Relaxed surfaces of MnNiMg2O4 (P4/mmm)

Miller indices refer to the conventional cell with roughly a = 4.3 Å, c = 4.3 Å. A slab's termination, or an adsorbate's site, needn't be the most stable one. Unless it was free, the lattice is the bulk crystal's, which may come from another functional.

A (100) slab with OH added as an adsorbate (1 H, 8 Mg, 4 Mn, 4 Ni and 17 O atoms, net moment 1 μB), relaxed in r2SCAN+U with the first 8 atoms held:
34
Lattice="6.0334 0 0 -0.0071 6.0334 0 0 0 20.7231" pbc="T T F"
O 6.032 0.002 5.845
O 3.011 3.02 5.845
Mg 1.501 1.511 5.947
Mg 4.513 4.529 5.947
O 3.013 0.005 5.984
Ni 4.515 1.515 5.986
O 6.026 3.021 5.985
Ni 1.494 4.531 5.986
Mn 6.032 0.012 8.025
Mg 3.013 0.01 8.066
O 1.516 1.518 8.066
O 4.509 1.517 8.064
Mn 3.012 3.017 8.051
Mg 6.026 3.011 8.067
O 1.506 4.525 8.059
O 4.509 4.527 8.069
O 6.021 2.999 10.136
O 3.009 0.009 10.184
O 6.018 0.055 10.151
Mg 1.539 1.508 10.2
Ni 4.493 1.509 10.214
Ni 1.492 4.544 10.157
Mg 4.495 4.545 10.159
O 3.006 3.027 10.336
O 1.313 4.636 12.138
Mg 6.018 3.024 12.168
O 4.712 4.634 12.17
Mn 6.028 0.006 12.274
O 1.395 1.428 12.325
O 4.599 1.427 12.347
Mg 2.993 5.931 12.493
Mn 2.99 3.098 12.618
O 2.892 4.58 14.098
H 3.594 4.575 14.753

A (100) slab with O added as an adsorbate (8 Mg, 4 Mn, 4 Ni and 17 O atoms), relaxed in r2SCAN+U with the first 8 atoms held:
33
Lattice="6.0334 0 0 -0.0071 6.0334 0 0 0 20.7231" pbc="T T F"
O 6.032 0.002 5.845
O 3.011 3.02 5.845
Mg 1.501 1.511 5.947
Mg 4.513 4.529 5.947
O 3.013 0.005 5.984
Ni 4.515 1.515 5.986
O 6.026 3.021 5.985
Ni 1.494 4.531 5.986
Mn 3.013 3.022 8.041
Mn 6.021 6.031 8.04
Mg 3.014 0 8.062
O 1.498 1.514 8.058
O 4.521 1.512 8.068
Mg 6.022 3.023 8.062
O 1.496 4.527 8.069
O 4.518 4.527 8.072
Mg 1.478 1.517 10.117
O 3.004 0.005 10.162
O 6.031 0.012 10.232
Ni 4.512 1.512 10.206
O 2.995 3.029 10.212
O 6.029 3.016 10.202
Ni 1.492 4.532 10.218
Mg 4.534 4.528 10.18
O 1.685 1.451 12.201
O 4.481 1.502 12.249
Mg 3.075 5.975 12.211
Mg 5.976 3.052 12.318
O 1.511 4.537 12.304
O 4.527 4.531 12.324
Mn 3.046 3.058 12.415
Mn 6.01 0.003 12.496
O 0.939 1.695 13.493

A (100) slab with O added as an adsorbate (8 Mg, 4 Mn, 4 Ni and 17 O atoms), relaxed in r2SCAN+U with the first 8 atoms held:
33
Lattice="6.0334 0 0 -0.0071 6.0334 0 0 0 20.7231" pbc="T T F"
O 6.032 0.002 5.845
O 3.011 3.02 5.845
Mg 1.501 1.511 5.947
Mg 4.513 4.529 5.947
O 3.013 0.005 5.984
Ni 4.515 1.515 5.986
O 6.026 3.021 5.985
Ni 1.494 4.531 5.986
Mn 3.012 3.017 8.022
Mg 3.014 0.004 8.066
Mn 6.032 0 8.053
O 1.497 1.506 8.065
O 4.526 1.505 8.064
Mg 6.026 3.019 8.066
O 1.494 4.533 8.064
O 4.521 4.534 8.065
O 3.005 3.025 10.148
O 3.011 0.007 10.168
Mg 1.5 1.513 10.172
Ni 4.513 1.518 10.187
O 6.022 3.021 10.168
Ni 1.5 4.528 10.182
Mg 4.514 4.531 10.173
O 6.028 0.005 10.315
O 1.63 1.646 12.226
O 4.422 1.608 12.24
O 1.587 4.44 12.242
O 4.382 4.401 12.226
Mg 3.006 0.005 12.289
Mn 3.006 3.022 12.291
Mg 6.025 3.025 12.289
Mn 6.021 0.01 12.511
O 6.023 0.015 14.163

A (100) slab with O added as an adsorbate (8 Mg, 4 Mn, 4 Ni and 17 O atoms, net moment 2 μB), relaxed in r2SCAN+U with the first 8 atoms held:
33
Lattice="6.0334 0 0 -0.0071 6.0334 0 0 0 20.7231" pbc="T T F"
O 6.032 0.002 5.845
O 3.011 3.02 5.845
Mg 1.501 1.511 5.947
Mg 4.513 4.529 5.947
O 3.013 0.005 5.984
Ni 4.515 1.515 5.986
O 6.026 3.021 5.985
Ni 1.494 4.531 5.986
Mn 6.032 0.001 8.042
Mn 3.011 3.018 8.032
Mg 3.013 0.004 8.064
O 1.496 1.506 8.068
O 4.526 1.505 8.061
Mg 6.026 3.019 8.064
O 1.493 4.534 8.06
O 4.522 4.535 8.068
O 3.01 0.007 10.144
O 6.024 3.021 10.146
Mg 1.505 1.52 10.179
Ni 4.514 1.518 10.188
O 3.004 3.025 10.182
Ni 1.5 4.528 10.188
Mg 4.508 4.525 10.179
O 6.027 0.007 10.335
Mg 3.01 0.006 12.218
O 1.506 1.52 12.235
O 4.529 1.5 12.231
Mg 6.024 3.025 12.223
O 1.481 4.548 12.234
O 4.51 4.529 12.236
Mn 6.023 0.009 12.42
Mn 3.004 3.02 12.368
O 6.014 0.018 14.129

A (100) slab with O2H added as an adsorbate (1 H, 8 Mg, 4 Mn, 4 Ni and 18 O atoms, net moment 1 μB), relaxed in r2SCAN+U with the first 8 atoms held:
35
Lattice="6.0334 0 0 -0.0071 6.0334 0 0 0 20.7231" pbc="T T F"
O 6.032 0.002 5.845
O 3.011 3.02 5.845
Mg 1.501 1.511 5.947
Mg 4.513 4.529 5.947
O 3.013 0.005 5.984
Ni 4.515 1.515 5.986
O 6.026 3.021 5.985
Ni 1.494 4.531 5.986
Mn 3.014 3.008 8.026
Mg 3.017 0.012 8.066
Mn 6.033 0.002 8.053
O 1.493 1.507 8.067
O 4.534 1.505 8.065
Mg 6.027 3.013 8.065
O 1.496 4.531 8.06
O 4.522 4.53 8.069
O 3.02 0.026 10.147
Ni 1.512 4.515 10.146
Mg 1.478 1.52 10.199
Ni 4.539 1.518 10.212
O 3.019 2.978 10.157
O 6.028 3.018 10.188
Mg 4.529 4.516 10.163
O 6.029 0.006 10.329
O 1.684 4.422 12.121
O 4.335 4.422 12.191
Mg 3.002 6.023 12.2
O 1.606 1.605 12.331
O 4.437 1.599 12.33
Mn 3.011 3.023 12.295
Mg 0.005 3.151 12.439
Mn 6.016 6.03 12.574
O 5.977 4.547 14.063
O 1.248 4.618 14.76
H 0.94 4.68 15.672

A (100) slab with O2H added as an adsorbate (1 H, 8 Mg, 4 Mn, 4 Ni and 18 O atoms, net moment 1 μB), relaxed in r2SCAN+U with the first 8 atoms held:
35
Lattice="6.0334 0 0 -0.0071 6.0334 0 0 0 20.7231" pbc="T T F"
O 6.032 0.002 5.845
O 3.011 3.02 5.845
Mg 1.501 1.511 5.947
Mg 4.513 4.529 5.947
O 3.013 0.005 5.984
Ni 4.515 1.515 5.986
O 6.026 3.021 5.985
Ni 1.494 4.531 5.986
Mn 3.022 3.012 8.031
Mn -0.007 6.03 8.042
O 1.503 1.501 8.07
O 4.531 1.495 8.066
Mg 6.024 3.013 8.067
O 1.497 4.531 8.059
O 4.524 4.532 8.067
Mg 3.013 6.032 8.068
O 6.018 3.01 10.141
Mg 1.536 1.522 10.179
Ni 4.524 1.492 10.206
O 3.034 3.012 10.179
Ni 1.504 4.519 10.157
Mg 4.499 4.518 10.202
O 3.014 6.029 10.168
O 6.02 0 10.327
O 1.564 1.597 12.204
Mg -0.002 3.005 12.218
O 1.406 4.575 12.156
O 4.633 1.391 12.301
Mn 3.025 3.009 12.346
O 4.473 4.454 12.283
Mg 2.998 6.015 12.342
Mn 0.071 6.015 12.366
O 0.456 5.98 14.233
O 1.909 5.951 14.396
H 2.045 0.707 14.941

A (100) slab with O2H added as an adsorbate (1 H, 8 Mg, 4 Mn, 4 Ni and 18 O atoms, net moment 1 μB), relaxed in r2SCAN+U with the first 8 atoms held:
35
Lattice="6.0334 0 0 -0.0071 6.0334 0 0 0 20.7231" pbc="T T F"
O 6.032 0.002 5.845
O 3.011 3.02 5.845
Mg 1.501 1.511 5.947
Mg 4.513 4.529 5.947
O 3.013 0.005 5.984
Ni 4.515 1.515 5.986
O 6.026 3.021 5.985
Ni 1.494 4.531 5.986
Mn 3.016 3.017 8.022
Mg 3.016 0.004 8.067
Mn 6.03 0.001 8.05
O 1.498 1.505 8.068
O 4.524 1.502 8.064
Mg 6.02 3.019 8.067
O 1.496 4.534 8.062
O 4.519 4.538 8.066
O 6.008 3.017 10.149
O 3.013 0.006 10.182
Mg 1.503 1.501 10.167
Ni 4.512 1.502 10.204
O 3.029 3.021 10.151
Ni 1.505 4.525 10.167
Mg 4.511 4.551 10.186
O 6.025 0.006 10.318
O 1.611 1.678 12.199
Mg 0.002 3.023 12.21
O 1.6 4.381 12.181
O 4.416 1.615 12.303
Mn 3.003 3.023 12.283
O 4.413 4.418 12.282
Mg 2.936 0 12.373
Mn 5.996 6.032 12.579
O 2.217 5.906 14.366
O 0.741 5.983 14.43
H 2.455 0.462 15.092

A (100) slab with O2H added as an adsorbate (1 H, 8 Mg, 4 Mn, 4 Ni and 18 O atoms, net moment 1 μB), relaxed in r2SCAN+U with the first 8 atoms held:
35
Lattice="6.0334 0 0 -0.0071 6.0334 0 0 0 20.7231" pbc="T T F"
O 6.032 0.002 5.845
O 3.011 3.02 5.845
Mg 1.501 1.511 5.947
Mg 4.513 4.529 5.947
O 3.013 0.005 5.984
Ni 4.515 1.515 5.986
O 6.026 3.021 5.985
Ni 1.494 4.531 5.986
Mn 6.03 0 8.034
Mn 3.016 3.017 8.029
Mg 3.016 0.004 8.07
O 1.495 1.502 8.07
O 4.524 1.502 8.065
Mg 6.019 3.017 8.068
O 1.495 4.533 8.059
O 4.522 4.54 8.068
O 6.009 3.017 10.14
O 3.012 0.006 10.167
Mg 1.524 1.528 10.175
Ni 4.515 1.5 10.209
O 3.021 3.022 10.177
Ni 1.499 4.527 10.163
Mg 4.493 4.527 10.198
O 6.015 0.008 10.331
O 1.547 1.607 12.202
Mg 6.017 3.015 12.211
O 1.411 4.58 12.169
O 4.609 1.415 12.302
Mn 3.012 3.026 12.35
O 4.467 4.475 12.272
Mg 2.986 6.032 12.335
Mn 0.056 6.026 12.368
O 0.402 6.002 14.227
O 1.848 5.985 14.427
H 1.964 0.792 14.893

A (100) slab (8 Mg, 4 Mn, 4 Ni and 16 O atoms), relaxed in r2SCAN+U with the first 8 atoms held:
32
Lattice="6.0334 0 0 -0.0071 6.0334 0 0 0 20.7231" pbc="T T F"
O 6.032 0.002 5.845
O 3.011 3.02 5.845
Mg 1.501 1.511 5.947
Mg 4.513 4.529 5.947
O 3.013 0.005 5.984
Ni 4.515 1.515 5.986
O 6.026 3.021 5.985
Ni 1.494 4.531 5.986
Mn 6.031 0.001 8.033
Mn 3.011 3.017 8.034
Mg 3.013 0.003 8.063
O 1.502 1.512 8.069
O 4.52 1.511 8.07
Mg 6.026 3.02 8.064
O 1.5 4.528 8.07
O 4.516 4.529 8.068
O 3.011 0.006 10.165
O 6.025 0.007 10.209
Mg 1.5 1.514 10.179
Ni 4.517 1.514 10.202
O 3.005 3.024 10.209
O 6.023 3.022 10.165
Ni 1.497 4.53 10.201
Mg 4.512 4.53 10.178
Mg 3.008 0.006 12.22
Mg 6.02 3.023 12.22
O 1.502 1.516 12.294
O 4.517 1.514 12.308
O 1.495 4.534 12.308
O 4.513 4.53 12.294
Mn 6.026 0.006 12.376
Mn 3.004 3.022 12.379

A (100) slab with OH added as an adsorbate (1 H, 8 Mg, 4 Mn, 4 Ni and 17 O atoms, net moment 1 μB), relaxed in r2SCAN+U with the first 8 atoms held:
34
Lattice="6.0334 0 0 -0.0071 6.0334 0 0 0 20.7231" pbc="T T F"
Mn 6.028 0.006 5.845
Mn 3.008 3.022 5.845
O 1.502 1.515 5.916
O 4.518 1.514 5.914
O 1.495 4.533 5.914
O 4.513 4.53 5.917
Mg 3.011 0.005 5.989
Mg 6.025 3.023 5.989
O 3.012 0.005 8.024
Mg 1.52 1.523 8.025
Ni 4.503 1.525 8.021
O 3.007 3.021 8.015
O 6.027 3.026 8.025
Ni 1.523 4.516 8.021
Mg 4.49 4.517 8.039
O 6.026 0.003 8.113
Mn 0.003 0.009 10.104
O 1.432 1.434 10.073
O 4.512 1.52 10.082
Mg -0.004 3.001 10.134
O 1.543 4.513 10.079
O 4.575 4.608 10.095
Mg 3.017 0.035 10.193
Mn 3 2.962 10.254
O 0.023 5.979 11.954
O 0.023 3.131 12.122
Ni 1.538 4.521 12.168
Mg 4.517 4.534 12.241
O 3.007 6.013 12.259
O 3.034 3.012 12.38
Ni 4.673 1.536 12.475
Mg 1.421 1.515 12.609
O 5.927 1.271 14.047
H 5.803 1.871 14.784

A (100) slab with O added as an adsorbate (8 Mg, 4 Mn, 4 Ni and 17 O atoms), relaxed in r2SCAN+U with the first 8 atoms held:
33
Lattice="6.0334 0 0 -0.0071 6.0334 0 0 0 20.7231" pbc="T T F"
Mn 6.028 0.006 5.845
Mn 3.008 3.022 5.845
O 1.502 1.515 5.916
O 4.518 1.514 5.914
O 1.495 4.533 5.914
O 4.513 4.53 5.917
Mg 3.011 0.005 5.989
Mg 6.025 3.023 5.989
O 6.027 0.004 8.007
Mg 1.507 1.511 8.033
Ni 4.515 1.511 8.02
O 3.005 3.033 8.003
O 6.024 3.026 8.048
Ni 1.495 4.532 8.023
Mg 4.515 4.534 8.034
O 3.003 6.03 8.05
O 1.521 1.509 10.129
O 4.507 1.507 10.129
Mn 3.01 3.032 10.147
Mn 0.004 0.005 10.156
Mg 6.029 3.017 10.156
O 1.482 4.53 10.199
O 4.521 4.537 10.18
Mg 3 6.022 10.187
Ni 4.447 1.581 12.232
O 6.027 2.945 12.175
O 5.988 0.426 12.335
Mg 1.59 1.546 12.25
Mg 4.459 4.456 12.328
O 2.997 6.028 12.256
O 3.018 3.001 12.376
Ni 1.505 4.359 12.362
O 0.019 5.299 13.239

A (100) slab with O added as an adsorbate (8 Mg, 4 Mn, 4 Ni and 17 O atoms, net moment 2 μB), relaxed in r2SCAN+U with the first 8 atoms held:
33
Lattice="6.0334 0 0 -0.0071 6.0334 0 0 0 20.7231" pbc="T T F"
Mn 6.028 0.006 5.845
Mn 3.008 3.022 5.845
O 1.502 1.515 5.916
O 4.518 1.514 5.914
O 1.495 4.533 5.914
O 4.513 4.53 5.917
Mg 3.011 0.005 5.989
Mg 6.025 3.023 5.989
O 3.012 0.004 8.022
O 6.027 0.001 8.016
Mg 1.478 1.478 8.048
Ni 4.521 1.51 7.993
O 0.001 3.031 8.022
Ni 1.502 4.547 8.019
Mg 4.532 4.557 8.044
O 2.998 3.032 8.129
O 4.424 1.609 10.005
O 1.466 1.465 10.108
Mn 3.029 2.99 10.134
Mg 6.014 3.025 10.109
O 1.636 4.462 10.08
O 4.535 4.544 10.121
Mg 3.043 0.013 10.18
Mn 5.959 0.024 10.251
O 2.998 2.925 12.043
O 0.243 3.177 12.054
O 2.991 0.001 12.246
Mg 1.362 1.527 12.239
Ni 1.527 4.608 12.195
O 5.994 0.016 12.371
Mg 4.645 4.37 12.457
Ni 4.192 1.48 12.771
O 4.911 2.759 13.793

A (100) slab with O added as an adsorbate (8 Mg, 4 Mn, 4 Ni and 17 O atoms), relaxed in r2SCAN+U with the first 8 atoms held:
33
Lattice="6.0334 0 0 -0.0071 6.0334 0 0 0 20.7231" pbc="T T F"
Mn 6.028 0.006 5.845
Mn 3.008 3.022 5.845
O 1.502 1.515 5.916
O 4.518 1.514 5.914
O 1.495 4.533 5.914
O 4.513 4.53 5.917
Mg 3.011 0.005 5.989
Mg 6.025 3.023 5.989
O 3.01 0.001 8.024
O 6.028 0 8.019
Ni 4.521 1.508 7.991
O 0.001 3.031 8.025
Ni 1.5 4.542 8.02
Mg 4.533 4.556 8.046
Mg 1.478 1.479 8.05
O 2.995 3.032 8.123
O 4.418 1.613 9.995
O 1.465 1.46 10.113
Mn 3.027 2.994 10.127
Mg 6.006 3.022 10.129
O 1.639 4.448 10.089
O 4.537 4.547 10.125
Mg 3.042 0.013 10.185
Mn 5.955 0.032 10.253
O 2.972 2.953 12.033
O 0.203 3.139 12.1
Mg 1.372 1.508 12.24
Ni 1.528 4.58 12.202
O 3.027 0.009 12.26
O 0.017 6.008 12.363
Mg 4.637 4.43 12.47
Ni 4.175 1.549 12.769
O 4.808 2.847 13.853

A (100) slab with O added as an adsorbate (8 Mg, 4 Mn, 4 Ni and 17 O atoms, net moment 2 μB), relaxed in r2SCAN+U with the first 8 atoms held:
33
Lattice="6.0334 0 0 -0.0071 6.0334 0 0 0 20.7231" pbc="T T F"
Mn 6.028 0.006 5.845
Mn 3.008 3.022 5.845
O 1.502 1.515 5.916
O 4.518 1.514 5.914
O 1.495 4.533 5.914
O 4.513 4.53 5.917
Mg 3.011 0.005 5.989
Mg 6.025 3.023 5.989
O 3.011 0.005 8.023
O 6.028 0.004 8.01
Mg 1.485 1.486 8.046
Ni 4.527 1.502 8.012
O 6.029 3.025 8.024
Ni 1.49 4.549 8.015
Mg 4.528 4.553 8.037
O 2.999 3.028 8.13
O 1.524 1.518 10.105
O 4.484 1.547 10.059
Mn 3.011 3.022 10.121
Mg 6.003 3.024 10.132
O 1.539 4.521 10.078
O 4.489 4.507 10.095
Mg 3.045 0.009 10.192
Mn 5.98 0.006 10.234
O 2.959 3.032 11.971
O 0.123 3.06 12.121
Mg 1.486 1.496 12.248
Ni 1.502 4.572 12.173
O 3.008 0.016 12.261
O 0.011 0.002 12.351
Ni 4.514 1.634 12.486
Mg 4.558 4.469 12.558
O 4.65 2.865 13.958

A (100) slab with O added as an adsorbate (8 Mg, 4 Mn, 4 Ni and 17 O atoms), relaxed in r2SCAN+U with the first 8 atoms held:
33
Lattice="6.0334 0 0 -0.0071 6.0334 0 0 0 20.7231" pbc="T T F"
Mn 6.028 0.006 5.845
Mn 3.008 3.022 5.845
O 1.502 1.515 5.916
O 4.518 1.514 5.914
O 1.495 4.533 5.914
O 4.513 4.53 5.917
Mg 3.011 0.005 5.989
Mg 6.025 3.023 5.989
O 3.012 0.005 8.024
O 6.027 0.005 8.014
Mg 1.493 1.492 8.037
Ni 4.529 1.497 8.021
O 6.029 3.024 8.024
Mg 4.52 4.546 8.026
Ni 1.487 4.553 8.019
O 2.999 3.027 8.118
O 4.532 1.497 10.076
O 1.589 1.579 10.095
Mn 3.011 3.025 10.123
Mg 6.006 3.022 10.124
O 4.432 4.45 10.08
O 1.482 4.575 10.083
Mg 3.044 0.008 10.191
Mn 5.97 6.029 10.241
O 2.953 3.044 11.986
O 0.116 3.043 12.106
Ni 1.492 4.571 12.171
O 3.007 0.011 12.254
Mg 1.507 1.501 12.26
O 0.013 0.009 12.35
Ni 4.551 1.66 12.458
Mg 4.54 4.486 12.59
O 4.686 2.908 13.962

A (100) slab with O2H added as an adsorbate (1 H, 8 Mg, 4 Mn, 4 Ni and 18 O atoms, net moment 1 μB), relaxed in r2SCAN+U with the first 8 atoms held:
35
Lattice="6.0334 0 0 -0.0071 6.0334 0 0 0 20.7231" pbc="T T F"
Mn 6.028 0.006 5.845
Mn 3.008 3.022 5.845
O 1.502 1.515 5.916
O 4.518 1.514 5.914
O 1.495 4.533 5.914
O 4.513 4.53 5.917
Mg 3.011 0.005 5.989
Mg 6.025 3.023 5.989
O 3.012 0.006 8.024
Mg 1.521 1.531 8.037
Ni 4.509 1.522 8.015
O 3.006 3.022 8.01
O 6.026 3.023 8.025
Ni 1.512 4.519 8.013
Mg 4.493 4.512 8.041
O 6.028 0.005 8.127
Mn 0 0.005 10.117
O 1.475 1.481 10.102
O 4.55 1.483 10.072
O 1.484 4.552 10.063
O 4.538 4.559 10.101
Mg 3.019 0.02 10.171
Mn 3.016 2.989 10.222
Mg 6.023 3.007 10.155
O 0.02 5.991 11.964
O 0.012 3.092 12.163
Ni 1.518 4.521 12.171
O 2.984 6.005 12.204
O 3.004 3.032 12.323
Mg 4.5 4.53 12.28
Mg 1.496 1.517 12.435
Ni 4.577 1.527 12.417
O 5.081 1.147 14.242
O 0.529 1.195 14.313
H 0.644 1.748 15.095

A (100) slab with O2H added as an adsorbate (1 H, 8 Mg, 4 Mn, 4 Ni and 18 O atoms, net moment 1 μB), relaxed in r2SCAN+U with the first 8 atoms held:
35
Lattice="6.0334 0 0 -0.0071 6.0334 0 0 0 20.7231" pbc="T T F"
Mn 6.028 0.006 5.845
Mn 3.008 3.022 5.845
O 1.502 1.515 5.916
O 4.518 1.514 5.914
O 1.495 4.533 5.914
O 4.513 4.53 5.917
Mg 3.011 0.005 5.989
Mg 6.025 3.023 5.989
O 3.011 0.005 8.022
Mg 1.528 1.526 8.044
Ni 4.497 1.523 8.016
O 3.009 3.023 8.01
O 6.023 3.018 8.024
Ni 1.514 4.52 8.016
Mg 4.494 4.521 8.034
O 6.025 0.014 8.132
Mn 6.03 0 10.121
O 1.462 1.451 10.103
O 4.493 1.505 10.075
Mg 6.026 3.037 10.127
O 1.499 4.533 10.065
O 4.571 4.593 10.09
Mn 3.015 3.067 10.241
Mg 3.001 6.009 10.199
O 6.017 0.049 11.978
O 5.993 2.918 12.1
Ni 4.484 1.52 12.169
O 3.011 0.024 12.261
Mg 1.504 1.53 12.273
O 3.007 3.021 12.354
Ni 1.37 4.508 12.443
Mg 4.589 4.492 12.555
O 0.166 4.707 14.027
O 0.209 3.495 14.851
H 0.456 3.882 15.699

A (100) slab with O2H added as an adsorbate (1 H, 8 Mg, 4 Mn, 4 Ni and 18 O atoms, net moment 1 μB), relaxed in r2SCAN+U with the first 8 atoms held:
35
Lattice="6.0334 0 0 -0.0071 6.0334 0 0 0 20.7231" pbc="T T F"
Mn 6.028 0.006 5.845
Mn 3.008 3.022 5.845
O 1.502 1.515 5.916
O 4.518 1.514 5.914
O 1.495 4.533 5.914
O 4.513 4.53 5.917
Mg 3.011 0.005 5.989
Mg 6.025 3.023 5.989
O 3.01 0.004 8.038
Mg 1.511 1.519 8.036
Ni 4.514 1.515 8.014
O 3.006 3.024 8.006
O 6.025 3.022 8.038
Ni 1.502 4.528 8.02
Mg 4.505 4.525 8.036
O 6.028 0.006 8.06
O 1.508 1.512 10.131
O 4.536 1.487 10.097
Mg -0.002 3.03 10.143
O 4.511 4.531 10.128
O 1.476 4.556 10.132
Mn 6.027 0.009 10.158
Mn 3.003 3.028 10.184
Mg 2.998 6.031 10.164
O 3.044 0.018 12.246
O 6.003 0.031 12.179
Ni 4.522 1.53 12.194
O 6.011 3.002 12.185
Mg 1.491 1.544 12.269
O 3.049 2.983 12.316
Ni 1.491 4.508 12.326
Mg 4.537 4.498 12.268
H 2.77 5.855 13.96
O 1.317 4.723 14.249
O 2.257 5.594 14.773

A (100) slab with O2H added as an adsorbate (1 H, 8 Mg, 4 Mn, 4 Ni and 18 O atoms, net moment 1 μB), relaxed in r2SCAN+U with the first 8 atoms held:
35
Lattice="6.0334 0 0 -0.0071 6.0334 0 0 0 20.7231" pbc="T T F"
Mn 6.028 0.006 5.845
Mn 3.008 3.022 5.845
O 1.502 1.515 5.916
O 4.518 1.514 5.914
O 1.495 4.533 5.914
O 4.513 4.53 5.917
Mg 3.011 0.005 5.989
Mg 6.025 3.023 5.989
O 3.014 0.007 8.024
Mg 1.51 1.532 8.047
Ni 4.525 1.515 8.014
O 3.007 3.022 8.004
O 6.024 3.021 8.023
Ni 1.496 4.526 8.01
Mg 4.505 4.511 8.042
O 6.028 0.003 8.132
O 4.639 1.413 10.072
O 1.512 1.541 10.096
O 4.499 4.504 10.095
O 1.395 4.624 10.076
Mg 3.005 6.028 10.134
Mn 2.995 3.048 10.167
Mg 6.026 3.043 10.193
Mn 6.025 6.017 10.167
O 6.033 0.006 12.081
O 3.045 0.059 12.106
Ni 4.511 1.517 12.171
O 3.044 2.942 12.213
O 6.019 2.991 12.234
Mg 1.542 1.519 12.257
Ni 1.588 4.526 12.437
Mg 4.446 4.508 12.448
O 2.034 4.663 14.304
O 3.516 4.714 14.385
H 3.658 4.08 15.096

A (100) slab with O2H added as an adsorbate (1 H, 8 Mg, 4 Mn, 4 Ni and 18 O atoms, net moment 1 μB), relaxed in r2SCAN+U with the first 8 atoms held:
35
Lattice="6.0334 0 0 -0.0071 6.0334 0 0 0 20.7231" pbc="T T F"
Mn 6.028 0.006 5.845
Mn 3.008 3.022 5.845
O 1.502 1.515 5.916
O 4.518 1.514 5.914
O 1.495 4.533 5.914
O 4.513 4.53 5.917
Mg 3.011 0.005 5.989
Mg 6.025 3.023 5.989
O 3.014 0.007 8.025
Mg 1.51 1.53 8.047
Ni 4.526 1.513 8.014
O 3.007 3.022 8.001
O 6.024 3.021 8.023
Ni 1.496 4.528 8.011
Mg 4.506 4.513 8.041
O 6.03 0.002 8.131
O 4.641 1.405 10.072
O 1.513 1.541 10.094
O 4.498 4.507 10.091
O 1.394 4.629 10.084
Mg 3.007 6.031 10.144
Mn 2.995 3.049 10.156
Mg 6.024 3.042 10.187
Mn 6.024 6.016 10.171
O 6.031 0.004 12.09
O 3.041 0.064 12.126
Ni 4.512 1.522 12.171
O 3.051 2.942 12.189
O 6.015 2.989 12.219
Mg 1.539 1.538 12.254
Ni 1.587 4.532 12.425
Mg 4.449 4.487 12.451
O 2.027 4.503 14.301
O 3.51 4.476 14.387
H 3.645 5.167 15.045

A (100) slab with O2H added as an adsorbate (1 H, 8 Mg, 4 Mn, 4 Ni and 18 O atoms, net moment 1 μB), relaxed in r2SCAN+U with the first 8 atoms held:
35
Lattice="6.0334 0 0 -0.0071 6.0334 0 0 0 20.7231" pbc="T T F"
Mn 6.028 0.006 5.845
Mn 3.008 3.022 5.845
O 1.502 1.515 5.916
O 4.518 1.514 5.914
O 1.495 4.533 5.914
O 4.513 4.53 5.917
Mg 3.011 0.005 5.989
Mg 6.025 3.023 5.989
O 3.012 0.006 8.025
O 6.026 0.007 8.012
Mg 1.477 1.494 8.046
Ni 4.531 1.505 8.011
O 6.025 3.023 8.024
Ni 1.491 4.536 8.013
Mg 4.536 4.549 8.042
O 3.01 3.02 8.121
O 1.485 1.504 10.102
O 4.458 1.582 10.069
Mn 3.013 3.024 10.115
O 1.571 4.457 10.07
O 4.524 4.535 10.102
Mg -0.001 3.038 10.175
Mn 0.001 6.004 10.22
Mg 3.004 6.023 10.158
O 3.033 2.98 11.968
O 3.031 0.08 12.165
Ni 4.537 1.505 12.179
O 6.006 2.99 12.207
O 6.023 0.013 12.322
Mg 1.486 1.515 12.274
Ni 1.557 4.544 12.437
Mg 4.506 4.536 12.431
O 2.083 4.171 14.257
O 3.564 4.235 14.312
H 3.679 4.86 15.036

A (100) slab with O2H added as an adsorbate (1 H, 8 Mg, 4 Mn, 4 Ni and 18 O atoms, net moment 1 μB), relaxed in r2SCAN+U with the first 8 atoms held:
35
Lattice="6.0334 0 0 -0.0071 6.0334 0 0 0 20.7231" pbc="T T F"
Mn 6.028 0.006 5.845
Mn 3.008 3.022 5.845
O 1.502 1.515 5.916
O 4.518 1.514 5.914
O 1.495 4.533 5.914
O 4.513 4.53 5.917
Mg 3.011 0.005 5.989
Mg 6.025 3.023 5.989
O 3.013 0.007 8.026
O 6.028 0.005 8.012
Mg 1.486 1.502 8.036
Ni 4.536 1.499 8.018
O 6.024 3.022 8.025
Ni 1.486 4.542 8.02
Mg 4.528 4.541 8.031
O 3.006 3.024 8.119
O 4.544 1.495 10.069
O 1.569 1.586 10.095
Mn 3.013 3.022 10.12
O 1.494 4.536 10.083
O 4.445 4.455 10.093
Mg 0 3.038 10.171
Mn -0.007 6.005 10.226
Mg 3.002 6.023 10.154
O 3.049 2.969 11.977
O 3.034 0.074 12.159
Ni 4.545 1.497 12.167
O 6.008 2.989 12.2
O 6.027 0.013 12.328
Mg 1.498 1.522 12.296
Ni 1.553 4.54 12.405
Mg 4.498 4.527 12.455
O 2.053 4.156 14.236
O 3.533 4.225 14.321
H 3.632 4.84 15.055
